Relaxed structures from a DFT study of a free-standing (111) film of 8 cation layers cut from non-polar orthorhombic (Pbcn) ZrO2; indexed on a 5.0 × 5.6 × 5.2 Å cell, bare

They can include metastable forms, forms that only their symmetry keeps from distorting, and reference structures, such as a clean host or a free molecule. Many lattices were held, and may come from another functional. Learned potentials proposed many of the starting structures, and made any amorphous part.

A film (64 O and 32 Zr atoms), relaxed in r2SCAN+rVV10:
96
Lattice="7.2216 0 0 -3.5017 6.6749 0 0 0 37.6" pbc="T T F"
O 6.425 1.284 7.019
O 2.11 1.136 7.259
O 0.822 5.636 7.334
O 4.179 5.233 7.76
Zr 0.643 2.322 7.976
Zr -1.019 5.981 8
O -0.956 3.754 8.248
Zr 2.46 6.405 8.152
Zr 4.322 3.167 8.426
O 2.304 3.429 8.856
O 4.496 1.222 9.034
O 0.259 1.002 9.4
O -0.85 6.031 10.009
O 2.104 5.849 10.238
O 4.412 3.672 10.399
Zr 4.182 0.641 10.983
O 0.417 3.334 11.008
Zr 2.367 3.993 10.963
Zr 0.558 1.155 11.398
O 2.527 1.802 11.385
Zr -1.187 4.519 11.398
O 5.779 1.473 11.941
O -2.708 5.938 12.104
O 0.259 5.798 12.374
O 2.665 4.085 13.018
O -1.592 3.925 13.338
O 0.641 1.712 13.515
O 3.906 1.402 14.052
Zr 5.88 2.037 14.078
Zr 4.113 5.383 14.069
Zr 2.274 2.575 14.388
Zr 0.496 5.902 14.404
O 2.48 6.539 14.446
O -1.472 6.207 14.979
O 0.779 4.022 15.137
O 3.738 3.861 15.419
O -1.086 2.156 16.096
O 1.887 1.997 16.363
O 0.62 6.467 16.542
Zr 2.148 0.12 17.115
Zr 0.397 3.456 17.106
O 3.892 6.146 17.078
Zr 5.753 0.623 17.448
Zr 4 3.968 17.443
O -1.246 4.609 17.479
O 2.024 4.291 18.016
O 4.26 2.085 18.184
O 0.014 1.927 18.46
O 2.403 0.223 19.137
O 5.378 0.067 19.415
O 4.111 4.537 19.581
O 0.16 4.217 20.118
Zr 3.883 1.527 20.151
Zr 2.135 4.858 20.154
Zr 0.266 2.032 20.483
O 2.242 2.68 20.519
Zr -1.484 5.37 20.493
O 5.514 2.36 21.056
O 0.53 0.156 21.234
O -0.001 6.67 21.502
O 2.398 4.965 22.177
O -1.865 4.805 22.461
O 0.384 2.62 22.619
O 3.654 2.288 23.152
Zr 5.637 2.923 23.193
Zr 3.86 6.253 23.206
Zr 3.755 0.115 23.522
O 5.73 0.75 23.544
Zr 2.021 3.443 23.529
O 1.772 0.44 24.083
O 0.506 4.902 24.26
O 3.47 4.743 24.578
O -1.345 3.028 25.223
O 1.622 2.89 25.493
O 3.856 0.681 25.657
O -0.113 0.351 26.214
Zr 1.856 0.997 26.201
Zr 0.099 4.309 26.2
Zr 5.453 1.512 26.616
Zr 3.767 4.835 26.632
O -1.505 5.493 26.587
O 1.722 5.157 27.196
O 4.03 2.98 27.359
O -0.237 2.797 27.588
O 2.156 1.149 28.198
O 5.139 0.932 28.564
O 3.83 5.4 28.74
Zr 1.813 5.661 29.169
O -0.132 5.076 29.349
Zr 3.672 2.422 29.446
Zr -0.071 2.848 29.598
Zr -1.732 6.506 29.624
O 1.953 3.595 29.836
O 0.302 1.019 30.338
O 5.309 3.194 30.263
O 3.207 0.871 30.581

A film (64 O and 32 Zr atoms), relaxed in r2SCAN+rVV10:
96
Lattice="7.2216 0 0 -3.5017 6.6749 0 0 0 36.2" pbc="T T F"
O 0.591 2.329 7.008
O 4.867 2.929 7.225
O 2.924 0.452 7.275
O 2.962 6.258 7.477
Zr 0.985 0.635 7.939
Zr 4.665 0.968 7.99
Zr -0.529 3.526 8.199
Zr 3.372 4.226 8.251
O -1.997 5.123 8.61
O 1.343 4.257 8.697
O -0.698 1.714 9.127
O 3.629 2.463 9.319
O 4.338 0.033 9.77
O 1.503 0.702 10.001
O 3.224 5.083 10.188
O -0.565 3.944 10.415
Zr 1.254 4.984 10.773
Zr -2.099 5.39 10.861
Zr 3.304 1.455 11.054
Zr -0.081 1.869 11.143
O 1.766 2.894 11.477
O 5.205 1.717 11.741
O -0.341 6.123 11.907
O 0.433 0.217 12.229
O 4.588 4.35 12.542
O 1.85 5.131 12.848
O -0.212 2.922 13.069
O 3.213 1.69 13.288
Zr 5.079 2.705 13.683
Zr 1.698 3.141 13.731
Zr 3.643 5.843 13.901
Zr 0.257 6.284 13.956
O 5.618 0.617 14.346
O -1.661 6.051 14.586
O 3.496 3.855 14.77
O 0.787 4.65 15.101
O 1.181 2.069 15.393
O 5.684 2.853 15.727
O 3.622 0.665 15.899
O 3.562 6.086 16.136
Zr 1.705 0.422 16.528
Zr 5.538 0.851 16.589
Zr 0.259 3.572 16.755
Zr 4.093 4.007 16.818
O -1.266 5.016 17.208
O 2.176 3.762 17.445
O 0.112 1.571 17.624
O 4.621 2.365 17.961
O 1.51 6.454 18.239
O 2.299 0.573 18.576
O 3.954 5.056 18.755
O 0.175 3.803 18.992
Zr 2.037 4.812 19.382
Zr -1.35 5.247 19.444
Zr 4.094 1.293 19.611
Zr 0.706 1.722 19.671
O 2.569 2.733 20.064
O 6.01 1.479 20.3
O 0.447 5.965 20.473
O 1.229 0.074 20.807
O -1.878 4.169 21.099
O 2.634 4.964 21.43
O 0.571 2.768 21.614
O 4.015 1.526 21.854
Zr 5.874 2.534 22.244
Zr 2.488 2.976 22.299
Zr -2.788 5.678 22.469
Zr 1.053 6.114 22.517
O 6.42 0.453 22.911
O -0.878 5.897 23.13
O 4.282 3.688 23.351
O 1.543 4.469 23.658
O 1.979 1.926 23.972
O -0.749 2.695 24.293
O 4.429 0.426 24.459
O -2.856 5.924 24.723
Zr 2.493 0.275 25.057
Zr 6.329 0.688 25.146
Zr 1.008 3.429 25.339
Zr 4.877 3.834 25.426
O -0.526 4.875 25.785
O 2.907 3.735 26.011
O 0.908 1.441 26.198
O 5.295 2.109 26.429
O 2.503 6.355 26.881
O 3.11 0.429 27.073
O 4.789 4.561 27.503
O 0.907 3.695 27.589
Zr 2.759 4.59 27.95
Zr -0.562 5.291 28
Zr 4.969 1.174 28.209
Zr 1.426 1.507 28.261
O 3.169 2.56 28.723
O -0.513 1.691 28.924
O 1.265 5.887 28.975
O -1.681 6.489 29.192
